Relaxed structures: P-62m TaN(10-11) on Fm-3m DyH2(110)

2 cells of TaN(10-11) on 3 of DyH2(110), with [1-210] along [001]; the film is strained by +2.4% and −0.5% in the plane and −0.4% along its normal. The learned potential PET-MAD placed the film on the substrate, for up to three pairs of terminations. DFT then relaxed up to 6 Å on each side of the interface, with the rest of the substrate held and the rest of the film rigid, and the same atoms of each slab alone.

The interface (21 Dy, 42 H, 30 N and 30 Ta atoms), relaxed in r2SCAN+rVV10:
123
Lattice="0 5.1682 0 -10.9635 0 0 0 0 38.4" pbc="T T F"
H -9.129 1.234 7.001
H -5.474 1.234 7.001
H -1.82 1.234 7.001
H -9.125 3.935 7.001
H -5.471 3.935 7.001
H -1.816 3.935 7.001
Dy -10.953 5.166 7.314
Dy -7.299 5.166 7.314
Dy -3.644 5.166 7.314
Dy -9.132 2.584 8.925
Dy -5.478 2.584 8.925
Dy -1.823 2.584 8.925
H -10.96 1.304 8.977
H -7.305 1.304 8.977
H -3.651 1.304 8.977
H -10.962 3.865 8.98
H -7.307 3.865 8.98
H -3.653 3.865 8.98
H -9.137 1.314 10.813
H -5.482 1.314 10.813
H -1.828 1.314 10.813
H -9.136 3.856 10.809
H -5.482 3.856 10.809
H -1.827 3.856 10.809
Dy -10.962 5.168 10.825
Dy -7.308 5.168 10.825
Dy -3.653 5.168 10.825
H -7.309 1.292 12.65
H -3.655 1.292 12.65
H 0 1.292 12.65
Dy -9.136 2.584 12.65
Dy -5.482 2.584 12.65
Dy -1.827 2.584 12.65
H -7.309 3.876 12.65
H -3.655 3.876 12.65
H 0 3.876 12.65
Dy -10.948 0.003 14.418
H -9.143 1.267 14.432
H -9.138 3.898 14.433
Dy -7.295 5.154 14.428
H -5.469 1.306 14.506
H -5.479 3.853 14.493
Dy -3.693 5.16 14.492
H -1.848 1.311 14.562
H -1.85 3.859 14.566
H -7.323 1.383 16.155
Dy -9.188 2.577 16.212
H -0.001 3.861 16.247
H -0.08 1.258 16.293
Dy -5.433 2.526 16.321
H -7.285 3.778 16.252
Dy -1.835 2.612 16.371
H -3.607 1.249 16.452
H -3.716 3.833 16.477
H -1.863 4.824 17.061
H -9.277 1.159 17.794
Dy -7.464 0.1 17.855
H -9.149 3.957 17.933
H -5.497 1.199 18.069
Dy -10.96 5.064 18.104
H -0.172 2.661 18.373
Dy -3.603 5.092 18.384
H -5.639 4.185 18.697
N -2.16 3.66 19.757
N -7.647 0.833 19.963
Ta -0.457 2.55 20.328
Ta -5.962 4.96 20.459
N -3.841 0.518 20.691
Ta -3.606 2.551 20.72
N -9.3 3.046 20.781
Ta -9.213 5.052 20.809
Ta -1.722 5.159 21.102
Ta -7.29 2.478 21.16
N -10.772 0.931 21.695
N -5.24 3.407 21.66
N -0.662 3.534 22.207
N -6.14 0.913 22.263
Ta -4.266 5.081 22.727
Ta -9.784 2.502 22.757
Ta -2.167 2.52 23.145
N -2.191 0.481 23.161
N -7.669 3.034 23.18
Ta -7.653 5.075 23.189
Ta -5.572 2.478 23.557
Ta -0.101 5.09 23.558
N -9.189 0.915 24.119
N -3.696 3.495 24.101
N -4.536 0.915 24.641
N -10.026 3.51 24.646
Ta -8.158 2.486 25.185
Ta -2.666 5.074 25.179
N -0.595 0.476 25.587
Ta -0.567 2.503 25.584
N -6.077 3.06 25.587
Ta -6.048 5.087 25.584
Ta -3.962 2.494 25.997
Ta -9.443 5.078 25.997
N -7.56 0.904 26.534
N -2.078 3.488 26.534
N -2.931 0.909 27.073
N -8.413 3.493 27.073
Ta -6.547 2.496 27.628
Ta -1.065 5.08 27.628
N -9.93 0.462 28.017
Ta -9.9 2.491 28.035
N -4.448 3.046 28.017
Ta -4.419 5.075 28.035
Ta -2.358 2.488 28.427
Ta -7.84 5.072 28.427
N -5.968 0.905 28.945
N -0.486 3.49 28.945
N -1.359 0.87 29.539
N -6.841 3.454 29.539
Ta -4.81 2.518 30.044
Ta -10.292 5.103 30.044
Ta -8.465 2.5 30.424
Ta -2.983 5.084 30.424
N -8.237 0.515 30.513
N -2.755 3.099 30.513
Ta -0.645 2.523 30.706
Ta -6.127 5.107 30.706
N -4.489 0.882 31.309
N -9.971 3.466 31.309

The strained slab of P-62m TaN(10-11) alone (30 N and 30 Ta atoms), relaxed in r2SCAN+rVV10:
60
Lattice="0 5.1682 0 -10.9635 0 0 0 0 25.6" pbc="T T F"
N -7.678 0.85 7.11
N -2.196 3.434 7.11
Ta -0.558 2.487 7.663
Ta -6.039 5.071 7.663
N -3.885 0.468 7.929
N -9.366 3.052 7.929
Ta -3.705 2.466 7.99
Ta -9.187 5.05 7.99
Ta -7.302 2.494 8.319
Ta -1.821 5.078 8.319
N -10.788 0.855 8.893
N -5.306 3.439 8.893
N -6.188 0.878 9.446
N -0.706 3.462 9.446
Ta -9.792 2.454 9.958
Ta -4.311 5.039 9.958
N -2.217 0.418 10.375
Ta -2.224 2.451 10.385
N -7.699 3.002 10.375
Ta -7.706 5.036 10.385
Ta -5.614 2.456 10.767
Ta -0.133 5.04 10.767
N -9.225 0.874 11.329
N -3.743 3.458 11.329
N -4.577 0.879 11.854
N -10.059 3.463 11.854
Ta -8.188 2.447 12.391
Ta -2.706 5.032 12.391
N -0.63 0.434 12.798
Ta -0.602 2.461 12.795
N -6.112 3.018 12.798
Ta -6.083 5.045 12.795
Ta -3.997 2.452 13.208
Ta -9.479 5.036 13.208
N -7.595 0.862 13.746
N -2.113 3.446 13.746
N -2.966 0.867 14.284
N -8.448 3.451 14.284
Ta -6.582 2.454 14.84
Ta -1.101 5.038 14.84
N -9.965 0.42 15.228
Ta -9.935 2.449 15.246
N -4.484 3.004 15.228
Ta -4.454 5.033 15.246
Ta -2.393 2.446 15.639
Ta -7.875 5.03 15.639
N -6.003 0.864 16.157
N -0.521 3.448 16.157
N -1.394 0.828 16.751
N -6.876 3.412 16.751
Ta -4.845 2.477 17.255
Ta -10.327 5.061 17.255
Ta -8.5 2.458 17.636
Ta -3.018 5.042 17.636
N -8.272 0.473 17.725
N -2.79 3.057 17.725
Ta -0.68 2.481 17.918
Ta -6.162 5.065 17.918
N -4.524 0.84 18.52
N -10.006 3.424 18.52
